Relaxed surfaces of LaSiNi2 (Cmcm)

Miller indices refer to the conventional cell with roughly a = 4.1 Å, b = 16.8 Å, c = 4.0 Å. A slab's termination, or an adsorbate's site, needn't be the most stable one. Unless it was free, the lattice is the bulk crystal's, which may come from another functional.

A (131) slab (8 La, 16 Ni and 8 Si atoms), relaxed in r2SCAN:
32
Lattice="5.6684 0 0 1.3598 9.5554 0 0 0 24.7687" pbc="T T F"
Si 5.02 4.617 7.991
La 2.193 5.771 8.387
Ni 6.268 8.678 8.521
La 2.226 0.267 8.645
Ni 4.947 6.741 8.769
Ni 0.632 2.995 8.873
Ni 3.756 2.966 8.862
Si 5.05 1.212 9.416
Si 2.198 3.304 10.434
Ni 3.567 7.408 10.599
La 5.027 4.564 11.103
Ni 0.79 1.617 11.206
Ni 3.629 1.646 11.211
La 6.41 8.231 11.171
Ni 2.191 5.488 11.362
Si 3.574 9.467 11.769
Si 5.043 2.079 13
Ni 6.426 6.059 13.407
Ni 3.629 0.345 13.558
Ni 0.799 0.374 13.563
La 2.207 3.316 13.597
La 3.59 6.982 13.666
Ni 5.05 4.139 14.17
Si 6.419 8.243 14.335
Si 2.207 0.779 15.353
Ni 2.317 8.551 15.896
Ni 4.861 8.581 15.907
Ni 3.67 4.806 16
La 5.032 1.724 16.124
Ni 2.349 2.869 16.247
La 6.424 5.776 16.382
Si 3.597 6.93 16.778

A (131) slab with C added as an adsorbate (1 C, 16 La, 32 Ni and 16 Si atoms), relaxed in r2SCAN with the first 32 atoms held:
65
Lattice="-4.3085 9.5554 0 -11.3367 0 0 0 0 24.7687" pbc="T T F"
Si -11.985 4.617 6.741
Si -6.317 4.617 6.741
La -9.144 5.771 7.137
La -3.475 5.771 7.137
Ni -10.737 8.678 7.271
Ni -5.068 8.678 7.271
La -9.111 0.267 7.395
La -3.443 0.267 7.395
Ni -12.058 6.741 7.519
Ni -6.39 6.741 7.519
Ni -10.705 2.995 7.623
Ni -7.581 2.966 7.612
Ni -5.037 2.995 7.623
Ni -1.912 2.966 7.612
Si -6.286 1.212 8.166
Si -0.618 1.212 8.166
Si -9.138 3.304 9.184
Si -3.47 3.304 9.184
Ni -13.438 7.408 9.349
Ni -7.769 7.408 9.349
La -11.978 4.564 9.853
La -6.309 4.564 9.853
La -10.595 8.231 9.921
La -4.926 8.231 9.921
Ni -10.547 1.617 9.956
Ni -7.708 1.646 9.961
Ni -4.879 1.617 9.956
Ni -2.04 1.646 9.961
Ni -9.146 5.488 10.112
Ni -3.477 5.488 10.112
Si -13.432 9.467 10.519
Si -7.763 9.467 10.519
Si -11.964 2.071 11.747
Si -6.275 2.093 11.762
Ni -10.578 6.07 12.119
Ni -4.938 6.1 12.162
Ni -10.577 0.37 12.291
Ni -7.702 0.382 12.31
Ni -4.849 0.372 12.323
Ni -2.107 0.382 12.347
La -9.103 3.345 12.344
La -3.406 3.361 12.273
La -7.703 6.891 12.416
La -13.47 6.978 12.444
Ni -11.978 4.152 12.916
Ni -6.087 4.032 13.043
Si -10.587 8.239 13.054
Si -4.966 8.263 13.125
Si -9.198 0.824 14.044
Si -3.522 0.926 14.162
Ni -12.211 8.589 14.57
Ni -9.006 8.582 14.584
Ni -14.708 8.599 14.657
Ni -6.554 8.626 14.677
Ni -4.127 3.173 14.799
Ni -13.442 4.826 14.751
La -12.014 1.784 14.852
C -5.857 3.899 14.864
Ni -9.138 2.905 14.968
Ni -7.517 4.672 15.006
La -6.454 1.424 15.141
La -10.671 5.773 15.081
Si -7.836 6.878 15.444
La -4.878 6.096 15.586
Si -13.397 6.979 15.57

A (131) slab with C added as an adsorbate (1 C, 16 La, 32 Ni and 16 Si atoms), relaxed in r2SCAN with the first 32 atoms held:
65
Lattice="-4.3085 9.5554 0 -11.3367 0 0 0 0 24.7687" pbc="T T F"
Si -11.985 4.617 6.741
Si -6.317 4.617 6.741
La -9.144 5.771 7.137
La -3.475 5.771 7.137
Ni -10.737 8.678 7.271
Ni -5.068 8.678 7.271
La -9.111 0.267 7.395
La -3.443 0.267 7.395
Ni -12.058 6.741 7.519
Ni -6.39 6.741 7.519
Ni -10.705 2.995 7.623
Ni -7.581 2.966 7.612
Ni -5.037 2.995 7.623
Ni -1.912 2.966 7.612
Si -6.286 1.212 8.166
Si -0.618 1.212 8.166
Si -9.138 3.304 9.184
Si -3.47 3.304 9.184
Ni -13.438 7.408 9.349
Ni -7.769 7.408 9.349
La -11.978 4.564 9.853
La -6.309 4.564 9.853
La -10.595 8.231 9.921
La -4.926 8.231 9.921
Ni -10.547 1.617 9.956
Ni -7.708 1.646 9.961
Ni -4.879 1.617 9.956
Ni -2.04 1.646 9.961
Ni -9.146 5.488 10.112
Ni -3.477 5.488 10.112
Si -13.432 9.467 10.519
Si -7.763 9.467 10.519
Si -11.964 2.066 11.75
Si -6.293 2.095 11.744
Ni -10.611 6.041 12.168
Ni -4.882 6.075 12.164
Ni -7.676 0.349 12.277
Ni -2.063 0.338 12.307
Ni -10.535 0.39 12.307
Ni -4.872 0.386 12.306
La -3.488 3.323 12.336
La -9.133 3.36 12.319
La -7.765 6.973 12.422
La -13.415 6.965 12.489
Ni -6.276 4.17 12.91
Ni -11.943 4.07 13.02
Si -10.584 8.226 13.061
Si -4.93 8.253 13.087
Si -9.061 0.861 14.015
Si -3.494 0.813 14.113
C -1.634 3.624 14.464
Ni -6.574 8.562 14.607
Ni -14.647 8.688 14.578
Ni -7.675 4.831 14.733
Ni -9.087 8.592 14.661
Ni -12.072 8.697 14.663
La -6.304 1.803 14.882
La -11.89 1.471 15.033
Ni -8.983 2.908 14.98
Ni -3.242 2.883 14.984
Ni -13.57 5.132 15.179
La -10.67 5.766 15.155
La -4.934 5.884 15.219
Si -7.838 6.939 15.532
Si -13.412 7.251 15.69

A (131) slab (16 La, 32 Ni and 16 Si atoms), relaxed in r2SCAN with the first 32 atoms held:
64
Lattice="-4.3085 9.5554 0 -11.3367 0 0 0 0 24.7687" pbc="T T F"
Si -11.985 4.617 6.741
Si -6.317 4.617 6.741
La -9.144 5.771 7.137
La -3.475 5.771 7.137
Ni -10.737 8.678 7.271
Ni -5.068 8.678 7.271
La -9.111 0.267 7.395
La -3.443 0.267 7.395
Ni -12.058 6.741 7.519
Ni -6.39 6.741 7.519
Ni -10.705 2.995 7.623
Ni -7.581 2.966 7.612
Ni -5.037 2.995 7.623
Ni -1.912 2.966 7.612
Si -6.286 1.212 8.166
Si -0.618 1.212 8.166
Si -9.138 3.304 9.184
Si -3.47 3.304 9.184
Ni -13.438 7.408 9.349
Ni -7.769 7.408 9.349
La -11.978 4.564 9.853
La -6.309 4.564 9.853
La -10.595 8.231 9.921
La -4.926 8.231 9.921
Ni -10.547 1.617 9.956
Ni -7.708 1.646 9.961
Ni -4.879 1.617 9.956
Ni -2.04 1.646 9.961
Ni -9.146 5.488 10.112
Ni -3.477 5.488 10.112
Si -13.432 9.467 10.519
Si -7.763 9.467 10.519
Si -11.963 2.073 11.749
Si -6.295 2.073 11.749
Ni -10.581 6.053 12.159
Ni -4.915 6.056 12.156
Ni -7.712 0.339 12.307
Ni -2.042 0.34 12.305
Ni -10.537 0.369 12.313
Ni -4.871 0.368 12.312
La -9.132 3.31 12.349
La -3.467 3.311 12.351
La -13.42 6.978 12.42
La -7.749 6.977 12.416
Ni -11.958 4.136 12.922
Ni -6.286 4.135 12.922
Si -10.59 8.239 13.083
Si -4.921 8.24 13.083
Si -9.131 0.771 14.104
Si -3.463 0.769 14.099
Ni -14.692 8.544 14.646
Ni -9.023 8.543 14.645
Ni -7.673 4.793 14.749
Ni -12.147 8.57 14.657
Ni -6.479 8.571 14.657
Ni -13.342 4.794 14.754
La -11.976 1.712 14.87
La -6.303 1.716 14.872
Ni -8.996 2.859 15.004
Ni -3.327 2.858 14.999
La -10.586 5.768 15.134
La -4.916 5.766 15.131
Si -13.412 6.921 15.528
Si -7.742 6.919 15.526

A (131) slab with O added as an adsorbate (16 La, 32 Ni, 1 O and 16 Si atoms), relaxed in r2SCAN with the first 32 atoms held:
65
Lattice="-4.3085 9.5554 0 -11.3367 0 0 0 0 24.7687" pbc="T T F"
Si -11.985 4.617 6.741
Si -6.317 4.617 6.741
La -9.144 5.771 7.137
La -3.475 5.771 7.137
Ni -10.737 8.678 7.271
Ni -5.068 8.678 7.271
La -9.111 0.267 7.395
La -3.443 0.267 7.395
Ni -12.058 6.741 7.519
Ni -6.39 6.741 7.519
Ni -10.705 2.995 7.623
Ni -7.581 2.966 7.612
Ni -5.037 2.995 7.623
Ni -1.912 2.966 7.612
Si -6.286 1.212 8.166
Si -0.618 1.212 8.166
Si -9.138 3.304 9.184
Si -3.47 3.304 9.184
Ni -13.438 7.408 9.349
Ni -7.769 7.408 9.349
La -11.978 4.564 9.853
La -6.309 4.564 9.853
La -10.595 8.231 9.921
La -4.926 8.231 9.921
Ni -10.547 1.617 9.956
Ni -7.708 1.646 9.961
Ni -4.879 1.617 9.956
Ni -2.04 1.646 9.961
Ni -9.146 5.488 10.112
Ni -3.477 5.488 10.112
Si -13.432 9.467 10.519
Si -7.763 9.467 10.519
Si -11.956 2.061 11.748
Si -6.292 2.083 11.761
Ni -4.922 6.045 12.146
Ni -10.575 6.072 12.15
Ni -7.71 0.345 12.304
Ni -2.014 0.324 12.288
Ni -10.543 0.35 12.312
Ni -4.854 0.399 12.33
La -9.144 3.295 12.327
La -3.444 3.311 12.356
La -13.419 6.958 12.413
La -7.755 6.981 12.418
Ni -6.34 4.185 12.834
Ni -11.925 4.128 12.87
Si -4.915 8.199 13.087
Si -10.581 8.261 13.089
Si -9.125 0.745 14.099
Si -3.405 0.805 14.093
Ni -14.69 8.504 14.636
Ni -12.17 8.522 14.64
Ni -9.006 8.596 14.632
Ni -6.466 8.574 14.649
Ni -13.251 4.746 14.697
Ni -7.787 4.849 14.661
La -11.943 1.655 14.913
La -6.273 1.853 15.017
Ni -9.059 2.868 14.955
Ni -3.36 2.84 15.073
La -10.578 5.764 15.125
La -4.974 5.592 15.367
Si -13.433 6.85 15.504
Si -7.767 6.957 15.521
O -4.931 3.42 15.915

A (131) slab with O added as an adsorbate (16 La, 32 Ni, 1 O and 16 Si atoms), relaxed in r2SCAN with the first 32 atoms held:
65
Lattice="-4.3085 9.5554 0 -11.3367 0 0 0 0 24.7687" pbc="T T F"
Si -11.985 4.617 6.741
Si -6.317 4.617 6.741
La -9.144 5.771 7.137
La -3.475 5.771 7.137
Ni -10.737 8.678 7.271
Ni -5.068 8.678 7.271
La -9.111 0.267 7.395
La -3.443 0.267 7.395
Ni -12.058 6.741 7.519
Ni -6.39 6.741 7.519
Ni -10.705 2.995 7.623
Ni -7.581 2.966 7.612
Ni -5.037 2.995 7.623
Ni -1.912 2.966 7.612
Si -6.286 1.212 8.166
Si -0.618 1.212 8.166
Si -9.138 3.304 9.184
Si -3.47 3.304 9.184
Ni -13.438 7.408 9.349
Ni -7.769 7.408 9.349
La -11.978 4.564 9.853
La -6.309 4.564 9.853
La -10.595 8.231 9.921
La -4.926 8.231 9.921
Ni -10.547 1.617 9.956
Ni -7.708 1.646 9.961
Ni -4.879 1.617 9.956
Ni -2.04 1.646 9.961
Ni -9.146 5.488 10.112
Ni -3.477 5.488 10.112
Si -13.432 9.467 10.519
Si -7.763 9.467 10.519
Si -11.958 2.069 11.743
Si -6.29 2.083 11.759
Ni -10.603 6.066 12.128
Ni -4.905 6.049 12.156
Ni -2.028 0.325 12.297
Ni -10.542 0.362 12.307
Ni -7.699 0.355 12.302
Ni -4.859 0.384 12.319
La -9.139 3.335 12.339
La -3.441 3.305 12.342
La -7.76 6.945 12.419
La -13.417 6.973 12.418
Ni -6.285 4.173 12.807
Ni -11.957 4.143 12.892
Si -10.583 8.243 13.07
Si -4.911 8.209 13.085
Si -9.111 0.78 14.075
Si -3.435 0.762 14.098
Ni -6.478 8.537 14.636
Ni -14.68 8.57 14.632
Ni -12.137 8.586 14.64
Ni -9.029 8.558 14.628
Ni -13.304 4.843 14.74
La -11.95 1.708 14.882
Ni -9.198 2.869 14.938
Ni -7.677 4.74 14.917
La -6.263 1.825 15.015
Ni -3.132 2.818 15.015
La -10.601 5.778 15.141
La -4.886 5.648 15.328
Si -7.781 6.907 15.456
Si -13.4 6.966 15.536
O -6.145 3.867 15.787

A (150) slab with C added as an adsorbate (1 C, 16 La, 32 Ni and 16 Si atoms), relaxed in r2SCAN with the first 32 atoms held:
65
Lattice="7.9621 0 0 0 13.2286 0 0 0 24.814" pbc="T T F"
Ni 2.986 10.601 6.955
Ni 6.967 10.601 6.955
Ni 0.995 5.113 7.125
Ni 4.976 5.113 7.125
Si 2.986 12.824 7.124
Si 6.967 12.824 7.124
La 2.986 7.267 7.223
La 6.967 7.267 7.223
La 0.995 1.99 7.269
La 4.976 1.99 7.269
Si 0.995 9.722 7.458
Si 4.976 9.722 7.458
Ni 2.986 4.096 7.853
Ni 6.967 4.096 7.853
Ni 0.995 12.006 7.883
Ni 4.976 12.006 7.883
Ni 2.986 0.353 9.249
Ni 6.967 0.353 9.249
Ni 0.995 8.073 9.163
Ni 4.976 8.073 9.163
Si 2.986 2.595 9.614
Si 6.967 2.595 9.614
La 2.986 10.329 9.83
La 6.967 10.329 9.83
La 0.995 5.026 9.877
La 4.976 5.026 9.877
Si 0.995 12.779 10.059
Si 4.976 12.779 10.059
Ni 2.986 7.22 10.382
Ni 6.967 7.22 10.382
Ni 0.995 1.832 10.526
Ni 4.976 1.832 10.526
Ni 3.042 3.402 11.777
Ni 6.911 3.402 11.777
Ni 0.995 11.245 11.957
Ni 4.976 11.26 11.954
Si 2.99 5.675 12.252
Si 6.963 5.675 12.252
La 2.995 0.202 12.458
La 6.958 0.202 12.458
La 0.995 8.137 12.481
La 4.976 8.117 12.485
Si 0.995 2.752 12.602
Si 4.976 2.586 12.751
Ni 4.976 4.855 13.05
Ni 0.995 4.952 13.095
Ni 3.013 10.364 13.15
Ni 6.94 10.364 13.15
Ni 0.995 1.282 14.302
Ni 2.978 6.425 14.434
Ni 6.975 6.425 14.434
Ni 4.976 1.024 14.613
Si 3.001 8.706 14.862
Si 6.951 8.706 14.862
La 2.98 3.223 15.073
La 6.972 3.223 15.073
La 0.995 11.096 15.091
La 4.976 11.177 15.117
Si 0.995 5.609 15.24
Si 4.976 5.609 15.17
Ni 0.995 7.836 15.352
Ni 4.976 7.817 15.365
Ni 2.805 0.233 15.493
Ni 7.148 0.233 15.493
C 0.995 0.354 15.847

A (150) slab with C added as an adsorbate (1 C, 16 La, 32 Ni and 16 Si atoms), relaxed in r2SCAN with the first 32 atoms held:
65
Lattice="7.9621 0 0 0 13.2286 0 0 0 24.814" pbc="T T F"
Ni 2.986 10.601 6.955
Ni 6.967 10.601 6.955
Ni 0.995 5.113 7.125
Ni 4.976 5.113 7.125
Si 2.986 12.824 7.124
Si 6.967 12.824 7.124
La 2.986 7.267 7.223
La 6.967 7.267 7.223
La 0.995 1.99 7.269
La 4.976 1.99 7.269
Si 0.995 9.722 7.458
Si 4.976 9.722 7.458
Ni 2.986 4.096 7.853
Ni 6.967 4.096 7.853
Ni 0.995 12.006 7.883
Ni 4.976 12.006 7.883
Ni 2.986 0.353 9.249
Ni 6.967 0.353 9.249
Ni 0.995 8.073 9.163
Ni 4.976 8.073 9.163
Si 2.986 2.595 9.614
Si 6.967 2.595 9.614
La 2.986 10.329 9.83
La 6.967 10.329 9.83
La 0.995 5.026 9.877
La 4.976 5.026 9.877
Si 0.995 12.779 10.059
Si 4.976 12.779 10.059
Ni 2.986 7.22 10.382
Ni 6.967 7.22 10.382
Ni 0.995 1.832 10.526
Ni 4.976 1.832 10.526
Ni 2.986 3.403 11.791
Ni 6.967 3.373 11.806
Ni 1.008 11.233 11.939
Ni 4.964 11.233 11.939
Si 6.967 5.665 12.239
La 2.986 0.216 12.332
Si 2.986 5.676 12.27
La 6.967 0.194 12.424
La 1.012 8.125 12.46
La 4.96 8.125 12.46
Si 1.002 2.606 12.741
Si 4.969 2.606 12.741
Ni 0.992 4.858 13.06
Ni 4.98 4.858 13.06
Ni 6.967 10.353 13.068
Ni 2.986 10.553 13.295
Ni 2.986 6.542 14.427
Ni 6.967 6.481 14.393
Ni 1.202 1.085 14.595
Ni 4.77 1.085 14.595
Si 6.967 8.708 14.819
Si 2.986 8.867 14.859
C 2.986 1.01 15.008
La 6.967 3.28 15.03
Ni 2.986 12.452 15.019
La 2.986 3.494 15.134
Ni 6.967 0.391 15.188
Si 0.963 5.71 15.168
Si 5.009 5.71 15.168
La 0.771 11.158 15.173
La 5.201 11.158 15.173
Ni 1.019 7.924 15.326
Ni 4.952 7.924 15.326

A (150) slab (16 La, 32 Ni and 16 Si atoms), relaxed in r2SCAN with the first 32 atoms held:
64
Lattice="7.9621 0 0 0 13.2286 0 0 0 24.814" pbc="T T F"
Ni 2.986 10.601 6.955
Ni 6.967 10.601 6.955
Ni 0.995 5.113 7.125
Ni 4.976 5.113 7.125
Si 2.986 12.824 7.124
Si 6.967 12.824 7.124
La 2.986 7.267 7.223
La 6.967 7.267 7.223
La 0.995 1.99 7.269
La 4.976 1.99 7.269
Si 0.995 9.722 7.458
Si 4.976 9.722 7.458
Ni 2.986 4.096 7.853
Ni 6.967 4.096 7.853
Ni 0.995 12.006 7.883
Ni 4.976 12.006 7.883
Ni 2.986 0.353 9.249
Ni 6.967 0.353 9.249
Ni 0.995 8.073 9.163
Ni 4.976 8.073 9.163
Si 2.986 2.595 9.614
Si 6.967 2.595 9.614
La 2.986 10.329 9.83
La 6.967 10.329 9.83
La 0.995 5.026 9.877
La 4.976 5.026 9.877
Si 0.995 12.779 10.059
Si 4.976 12.779 10.059
Ni 2.986 7.22 10.382
Ni 6.967 7.22 10.382
Ni 0.995 1.832 10.526
Ni 4.976 1.832 10.526
Ni 2.986 3.401 11.783
Ni 6.967 3.401 11.783
Ni 0.995 11.242 11.929
Ni 4.976 11.24 11.928
Si 2.986 5.68 12.259
Si 6.967 5.68 12.259
La 2.985 0.206 12.439
La 6.967 0.206 12.439
La 0.995 8.132 12.488
La 4.976 8.13 12.487
Si 0.995 2.64 12.696
Si 4.976 2.641 12.696
Ni 0.995 4.879 13.06
Ni 4.976 4.879 13.064
Ni 2.983 10.393 13.147
Ni 6.969 10.393 13.147
Ni 2.986 6.462 14.436
Ni 6.967 6.462 14.436
Ni 0.995 1.142 14.459
Ni 4.976 1.14 14.457
Si 2.985 8.744 14.858
Si 6.967 8.744 14.858
La 2.986 3.248 15.04
La 6.966 3.248 15.04
La 0.995 11.198 15.095
La 4.976 11.194 15.088
Ni 2.987 0.122 15.188
Ni 6.966 0.122 15.188
Si 0.995 5.641 15.182
Si 4.976 5.644 15.186
Ni 0.995 7.863 15.36
Ni 4.976 7.867 15.359

A (150) slab with O added as an adsorbate (16 La, 32 Ni, 1 O and 16 Si atoms), relaxed in r2SCAN with the first 32 atoms held:
65
Lattice="7.9621 0 0 0 13.2286 0 0 0 24.814" pbc="T T F"
Ni 2.986 10.601 6.955
Ni 6.967 10.601 6.955
Ni 0.995 5.113 7.125
Ni 4.976 5.113 7.125
Si 2.986 12.824 7.124
Si 6.967 12.824 7.124
La 2.986 7.267 7.223
La 6.967 7.267 7.223
La 0.995 1.99 7.269
La 4.976 1.99 7.269
Si 0.995 9.722 7.458
Si 4.976 9.722 7.458
Ni 2.986 4.096 7.853
Ni 6.967 4.096 7.853
Ni 0.995 12.006 7.883
Ni 4.976 12.006 7.883
Ni 2.986 0.353 9.249
Ni 6.967 0.353 9.249
Ni 0.995 8.073 9.163
Ni 4.976 8.073 9.163
Si 2.986 2.595 9.614
Si 6.967 2.595 9.614
La 2.986 10.329 9.83
La 6.967 10.329 9.83
La 0.995 5.026 9.877
La 4.976 5.026 9.877
Si 0.995 12.779 10.059
Si 4.976 12.779 10.059
Ni 2.986 7.22 10.382
Ni 6.967 7.22 10.382
Ni 0.995 1.832 10.526
Ni 4.976 1.832 10.526
Ni 2.986 3.413 11.792
Ni 6.967 3.412 11.793
Ni 0.994 11.234 11.937
Ni 4.976 11.234 11.926
Si 2.996 5.689 12.247
Si 6.956 5.687 12.249
La 2.986 0.206 12.434
La 6.968 0.208 12.435
La 4.977 8.135 12.495
La 0.993 8.155 12.479
Si 4.976 2.634 12.705
Si 0.995 2.651 12.702
Ni 0.997 4.912 13.052
Ni 4.975 4.868 13.066
Ni 2.983 10.398 13.148
Ni 6.968 10.398 13.15
Ni 0.997 1.109 14.424
Ni 4.977 1.101 14.436
Ni 2.971 6.445 14.423
Ni 6.974 6.446 14.424
Si 2.988 8.742 14.864
Si 6.96 8.742 14.866
La 2.928 3.248 15.136
La 7.019 3.247 15.132
La 0.993 11.179 15.11
La 4.974 11.201 15.102
Ni 2.988 0.106 15.178
Ni 6.968 0.101 15.179
Si 4.974 5.639 15.178
Si 0.992 5.654 15.208
Ni 0.993 7.86 15.36
Ni 4.974 7.855 15.364
O 0.997 4.268 16.156

A (150) slab with O added as an adsorbate (16 La, 32 Ni, 1 O and 16 Si atoms), relaxed in r2SCAN with the first 32 atoms held:
65
Lattice="7.9621 0 0 0 13.2286 0 0 0 24.814" pbc="T T F"
Ni 2.986 10.601 6.955
Ni 6.967 10.601 6.955
Ni 0.995 5.113 7.125
Ni 4.976 5.113 7.125
Si 2.986 12.824 7.124
Si 6.967 12.824 7.124
La 2.986 7.267 7.223
La 6.967 7.267 7.223
La 0.995 1.99 7.269
La 4.976 1.99 7.269
Si 0.995 9.722 7.458
Si 4.976 9.722 7.458
Ni 2.986 4.096 7.853
Ni 6.967 4.096 7.853
Ni 0.995 12.006 7.883
Ni 4.976 12.006 7.883
Ni 2.986 0.353 9.249
Ni 6.967 0.353 9.249
Ni 0.995 8.073 9.163
Ni 4.976 8.073 9.163
Si 2.986 2.595 9.614
Si 6.967 2.595 9.614
La 2.986 10.329 9.83
La 6.967 10.329 9.83
La 0.995 5.026 9.877
La 4.976 5.026 9.877
Si 0.995 12.779 10.059
Si 4.976 12.779 10.059
Ni 2.986 7.22 10.382
Ni 6.967 7.22 10.382
Ni 0.995 1.832 10.526
Ni 4.976 1.832 10.526
Ni 2.986 3.406 11.777
Ni 6.967 3.413 11.776
Ni 0.989 11.236 11.939
Ni 4.982 11.236 11.939
Si 6.967 5.693 12.249
Si 2.986 5.681 12.255
La 2.986 0.181 12.457
La 6.967 0.207 12.465
La 1.011 8.149 12.461
La 4.96 8.149 12.461
Si 0.993 2.66 12.683
Si 4.979 2.66 12.683
Ni 0.995 4.893 13.061
Ni 4.976 4.893 13.061
Ni 2.986 10.368 13.082
Ni 6.967 10.353 13.073
Ni 1.009 1.218 14.448
Ni 4.963 1.218 14.448
Ni 2.986 6.487 14.423
Ni 6.967 6.464 14.418
Si 6.967 8.733 14.78
Si 2.986 8.77 14.828
La 2.986 3.283 15.048
La 6.967 3.308 15.082
Ni 2.986 0.231 15.181
Si 1.001 5.675 15.182
Si 4.971 5.675 15.182
Ni 6.967 0.353 15.304
Ni 0.995 7.892 15.327
Ni 4.977 7.892 15.327
La 0.922 11.207 15.298
La 5.049 11.207 15.298
O 6.967 11.957 16.174
